Relaxed structures from a DFT study of the recoil ejection of F from the surface of initially bare Si(100), with buckled dimers (p(2×2)), then modified (added HF: 6.8 per nm²)

They can include metastable forms, forms that only their symmetry keeps from distorting, and reference structures, such as a clean host or a free molecule. Many lattices were held, and may come from another functional. Learned potentials proposed many of the starting structures, and made any amorphous part.

A slab (8 F, 24 H and 56 Si atoms), relaxed in r2SCAN with the first 32 atoms held:
88
Lattice="10.8715 0 0 0 10.8715 0 0 0 26.2" pbc="T T F"
H 0.814 0.797 2.007
H 6.227 0.815 2
H 1.92 1.904 2.007
H 7.338 1.927 2
H 3.515 3.532 2.007
H 8.969 3.509 2
H 4.622 4.638 2.007
H 10.08 4.62 2
H 6.25 6.233 2.007
H 0.791 6.251 2
H 7.356 7.339 2.007
H 1.903 7.362 2
H 3.533 8.945 2
H 8.951 8.968 2.007
H 4.644 10.056 2
H 10.057 10.074 2.007
Si 0 0 2.929
Si 5.436 0 2.929
Si 2.718 2.718 2.929
Si 8.154 2.718 2.929
Si 0 5.436 2.929
Si 5.436 5.436 2.929
Si 2.718 8.154 2.929
Si 8.154 8.154 2.929
Si 4.077 1.359 4.287
Si 9.513 1.359 4.287
Si 1.359 4.077 4.287
Si 6.795 4.077 4.287
Si 4.077 6.795 4.287
Si 9.513 6.795 4.287
Si 1.359 9.513 4.287
Si 6.795 9.513 4.287
Si 2.711 0.007 5.641
Si 8.133 0.021 5.641
Si 5.464 2.689 5.642
Si 10.864 2.726 5.647
Si 8.15 5.439 5.641
Si 2.695 5.455 5.643
Si 0.028 8.123 5.642
Si 5.428 8.16 5.642
Si 4.079 4.071 6.912
Si 9.514 9.507 6.909
Si 1.353 1.364 6.996
Si 9.505 4.086 7.015
Si 6.792 6.799 6.988
Si 4.064 9.517 7.002
Si 6.802 1.36 7.084
Si 1.357 6.785 7.087
Si 2.753 2.753 8.292
Si 5.401 5.403 8.28
Si 8.19 8.184 8.285
Si 10.837 10.829 8.286
Si 8.18 2.761 8.439
Si 10.824 5.41 8.447
Si 2.738 8.192 8.425
Si 5.401 10.839 8.415
Si 4.011 1.369 9.714
Si 9.605 1.36 9.702
Si 1.353 3.985 9.715
Si 6.761 4.159 9.732
Si 4.166 6.806 9.69
Si 9.45 6.846 9.743
Si 6.788 9.423 9.689
Si 1.307 9.552 9.727
H 3.363 6.022 10.648
H 8.795 0.587 10.666
H 2.123 4.793 10.682
H 7.558 10.233 10.654
Si 0.535 2.175 10.926
Si 5.939 7.656 10.931
Si 2.222 0.47 10.951
Si 5.387 2.751 11.007
Si 7.642 5.961 10.978
Si 10.805 8.216 11.078
H 9.941 9.099 11.907
F 6.323 1.855 11.951
F 4.464 3.624 11.988
H 0.768 7.378 11.979
H 2.582 0.12 12.35
H 7.98 5.612 12.379
Si 5.156 8.435 12.977
Si 10.792 2.697 13.09
F 9.626 3.777 13.108
F 3.604 8.124 13.117
F 5.29 10.014 13.093
F 10.264 1.43 13.884
F 1.11 3.31 13.939
F 5.866 7.83 14.256
